Relaxed structures: P4/nmm CuMnAs(001) on Pm-3m ScAl3(100)

5 cells of CuMnAs(001) on 4 of ScAl3(100), with [2-10] along [010]; the film is strained by −3.4% and −3.4% in the plane and +3.7% along its normal. The learned potential PET-MAD placed the film on the substrate, for up to three pairs of terminations. DFT then relaxed up to 6 Å on each side of the interface, with the rest of the substrate held and the rest of the film rigid, and the same atoms of each slab alone.

The interface (36 Al, 20 As, 20 Cu, 20 Mn and 12 Sc atoms), relaxed in r2SCAN+rVV10:
108
Lattice="8.1589 0 0 0 8.1589 0 0 0 38.4" pbc="T T F"
Sc 0 0.003 7.478
Sc 4.079 0.003 7.478
Al 2.039 2.045 7.456
Al 6.119 2.045 7.456
Sc 0 4.083 7.478
Sc 4.079 4.083 7.478
Al 2.039 6.124 7.456
Al 6.119 6.124 7.456
Al 2.042 0.006 9.485
Al 6.121 0.006 9.485
Al 0 2.043 9.485
Al 4.08 2.043 9.485
Al 2.042 4.086 9.485
Al 6.121 4.086 9.485
Al 0 6.122 9.485
Al 4.08 6.122 9.485
Sc 0 0.001 11.559
Sc 4.079 0.001 11.559
Al 2.041 2.042 11.552
Al 6.12 2.042 11.552
Sc 0 4.08 11.559
Sc 4.079 4.08 11.559
Al 2.041 6.121 11.552
Al 6.12 6.121 11.552
Al 6.129 0.02 13.582
Al 0.022 2.042 13.596
Al 4.061 2.05 13.582
Al 2.039 4.101 13.596
Al 6.121 4.06 13.596
Al 4.1 6.111 13.582
Al 8.139 6.119 13.596
Al 2.031 8.141 13.582
Sc 4.081 0.001 15.595
Al 2.046 2.041 15.564
Al 6.122 2.035 15.563
Al 2.041 6.124 15.563
Al 6.116 6.12 15.563
Sc 0.002 0 15.679
Sc 0.001 4.08 15.686
Sc 4.082 4.08 15.679
Al 2.086 0.469 17.773
Al 4.551 1.996 17.772
Al 7.635 2.015 17.841
Al 2.067 3.553 17.841
Al 6.098 4.608 17.842
Al 0.532 6.144 17.842
Al 3.615 6.163 17.772
Al 6.078 7.692 17.771
Cu 4.083 4.078 19.271
Cu 0.003 8.158 19.272
Cu 5.725 0.873 19.772
Cu 3.212 1.639 19.773
Cu 0.863 2.437 19.796
Cu 6.524 3.221 19.796
Cu 1.646 4.936 19.797
Cu 7.308 5.718 19.798
Cu 4.959 6.516 19.771
Cu 2.443 7.284 19.772
As 1.618 0.791 21.494
As 4.878 2.466 21.494
As 0.006 4.077 21.486
As 3.293 5.69 21.493
As 6.553 7.364 21.494
Mn 4.085 8.157 21.946
Mn 7.354 1.62 21.951
Mn 2.464 3.267 21.951
Mn 5.707 4.889 21.951
Mn 0.817 6.535 21.951
Mn 1.645 0.816 23.973
Mn 4.904 2.439 23.973
Mn 0.006 4.078 23.959
Mn 3.268 5.716 23.972
Mn 6.527 7.339 23.973
As 7.348 1.629 24.464
As 2.456 3.26 24.464
As 5.716 4.895 24.464
As 0.824 6.527 24.464
As 4.086 8.157 24.464
Cu 5.718 0.814 26.205
Cu 3.27 1.63 26.205
Cu 0.823 2.446 26.205
Cu 6.534 3.262 26.205
Cu 4.086 4.077 26.205
Cu 1.639 4.893 26.205
Cu 7.35 5.709 26.205
Cu 4.902 6.525 26.205
Cu 2.454 7.341 26.205
Cu 0.007 8.157 26.205
As 1.639 0.814 27.922
As 4.902 2.446 27.922
As 0.007 4.077 27.922
As 3.27 5.709 27.922
As 6.534 7.341 27.922
Mn 7.35 1.63 28.414
Mn 2.454 3.262 28.414
Mn 5.718 4.893 28.414
Mn 0.823 6.525 28.414
Mn 4.086 8.157 28.414
Mn 1.639 0.814 30.499
Mn 4.902 2.446 30.499
Mn 0.007 4.077 30.499
Mn 3.27 5.709 30.499
Mn 6.534 7.341 30.499
As 7.35 1.63 30.991
As 2.454 3.262 30.991
As 5.718 4.893 30.991
As 0.823 6.525 30.991
As 4.086 8.157 30.991

The strained slab of P4/nmm CuMnAs(001) alone (20 As, 20 Cu and 20 Mn atoms), relaxed in r2SCAN+rVV10:
60
Lattice="8.1589 0 0 0 8.1589 0 0 0 25.6" pbc="T T F"
Cu 5.711 0.813 7.271
Cu 3.263 1.629 7.27
Cu 0.815 2.445 7.271
Cu 6.527 3.261 7.27
Cu 4.079 4.076 7.271
Cu 1.631 4.892 7.27
Cu 7.343 5.708 7.271
Cu 4.895 6.524 7.27
Cu 2.447 7.34 7.271
Cu 0 8.156 7.27
As 1.632 0.813 8.918
As 4.895 2.444 8.918
As 0 4.076 8.918
As 3.264 5.708 8.918
As 6.527 7.34 8.918
Mn 7.343 1.629 9.37
Mn 2.448 3.26 9.37
Mn 5.711 4.892 9.37
Mn 0.816 6.524 9.37
Mn 4.079 8.156 9.37
Mn 1.635 0.81 11.413
Mn 4.899 2.442 11.413
Mn 0.004 4.074 11.413
Mn 3.267 5.706 11.413
Mn 6.531 7.337 11.413
As 7.347 1.626 11.907
As 2.452 3.258 11.907
As 5.715 4.889 11.907
As 0.82 6.521 11.907
As 4.084 8.153 11.907
Cu 5.717 0.809 13.659
Cu 3.269 1.625 13.659
Cu 0.821 2.441 13.659
Cu 6.532 3.257 13.659
Cu 4.085 4.073 13.659
Cu 1.637 4.889 13.659
Cu 7.348 5.705 13.659
Cu 4.901 6.521 13.659
Cu 2.453 7.336 13.659
Cu 0.005 8.152 13.659
As 1.637 0.809 15.375
As 4.901 2.441 15.375
As 0.005 4.073 15.375
As 3.269 5.705 15.375
As 6.532 7.336 15.375
Mn 7.348 1.625 15.868
Mn 2.453 3.257 15.868
Mn 5.717 4.889 15.868
Mn 0.821 6.521 15.868
Mn 4.085 8.152 15.868
Mn 1.637 0.809 17.952
Mn 4.901 2.441 17.952
Mn 0.005 4.073 17.952
Mn 3.269 5.705 17.952
Mn 6.532 7.336 17.952
As 7.348 1.625 18.444
As 2.453 3.257 18.444
As 5.717 4.889 18.444
As 0.821 6.521 18.444
As 4.085 8.152 18.444

The interface (36 Al, 20 As, 20 Cu, 20 Mn and 12 Sc atoms), relaxed in r2SCAN+rVV10:
108
Lattice="8.1589 0 0 0 8.1589 0 0 0 38.4" pbc="T T F"
Al 2.038 0.002 7.334
Al 6.117 0.002 7.334
Al 0.001 2.037 7.335
Al 4.08 2.037 7.335
Al 2.038 4.082 7.334
Al 6.117 4.082 7.334
Al 0.001 6.117 7.335
Al 4.08 6.117 7.335
Al 2.039 2.041 9.376
Al 6.118 2.041 9.376
Sc 4.077 4.078 9.434
Sc 8.157 4.078 9.434
Al 2.039 6.12 9.376
Al 6.118 6.12 9.376
Sc 4.077 8.158 9.434
Sc 8.157 8.158 9.434
Al 2.04 0.001 11.464
Al 6.12 0.001 11.464
Al 4.077 2.039 11.464
Al 8.157 2.039 11.464
Al 2.04 4.08 11.464
Al 6.12 4.08 11.464
Al 4.077 6.118 11.464
Al 8.157 6.118 11.464
Sc 0.001 0.027 13.514
Al 2.045 2.044 13.514
Al 6.109 2.037 13.517
Sc 8.155 4.049 13.514
Sc 4.082 4.108 13.514
Al 2.033 6.113 13.514
Al 6.128 6.12 13.516
Sc 4.077 8.13 13.513
Al 4.069 2.046 15.398
Al 0.008 6.109 15.398
Al 8.142 2.04 15.622
Al 2.039 4.078 15.597
Al 6.118 4.078 15.616
Al 4.093 6.117 15.622
Al 2.038 8.158 15.595
Al 6.118 8.157 15.576
Sc 4.11 0.438 17.597
Sc 4.051 3.618 17.644
Sc 0.025 4.536 17.643
Sc 8.126 7.716 17.597
Al 1.539 1.967 17.836
Al 2.537 6.186 17.836
Al 6.654 2.107 17.9
Al 5.581 6.047 17.9
Cu 6.117 4.077 19.619
Cu 2.038 8.156 19.555
Cu 5.235 1.62 19.81
Cu 2.873 2.401 19.824
Cu 1.202 5.753 19.824
Cu 6.999 6.534 19.809
Cu 7.759 0.866 19.863
Cu 0.439 3.218 19.865
Cu 3.635 4.936 19.865
Cu 4.476 7.287 19.863
As 4.508 3.284 21.523
As 7.726 4.87 21.523
As 6.117 8.156 21.534
As 1.246 1.616 21.59
As 2.829 6.538 21.59
Mn 3.671 0.805 21.996
Mn 6.934 2.45 22.03
Mn 2.037 4.077 22.022
Mn 5.299 5.704 22.03
Mn 0.404 7.348 21.996
Mn 4.481 3.267 24.025
Mn 7.751 4.887 24.025
Mn 6.116 8.157 24.027
Mn 1.22 1.633 24.058
Mn 2.854 6.521 24.058
As 3.67 0.817 24.526
As 6.927 2.442 24.535
As 2.037 4.077 24.537
As 5.306 5.712 24.535
As 0.404 7.338 24.526
Cu 7.748 0.814 26.273
Cu 5.3 1.63 26.273
Cu 2.853 2.446 26.273
Cu 0.405 3.261 26.273
Cu 6.116 4.077 26.273
Cu 3.669 4.893 26.273
Cu 1.221 5.709 26.273
Cu 6.932 6.525 26.273
Cu 4.485 7.341 26.273
Cu 2.037 8.157 26.273
As 1.221 1.63 27.99
As 4.485 3.261 27.99
As 7.748 4.893 27.99
As 2.853 6.525 27.99
As 6.116 8.157 27.99
Mn 3.669 0.814 28.482
Mn 6.932 2.446 28.482
Mn 2.037 4.077 28.482
Mn 5.3 5.709 28.482
Mn 0.405 7.341 28.482
Mn 1.221 1.63 30.566
Mn 4.485 3.261 30.566
Mn 7.748 4.893 30.566
Mn 2.853 6.525 30.566
Mn 6.116 8.157 30.566
As 3.669 0.814 31.059
As 6.932 2.446 31.059
As 2.037 4.077 31.059
As 5.3 5.709 31.059
As 0.405 7.341 31.059
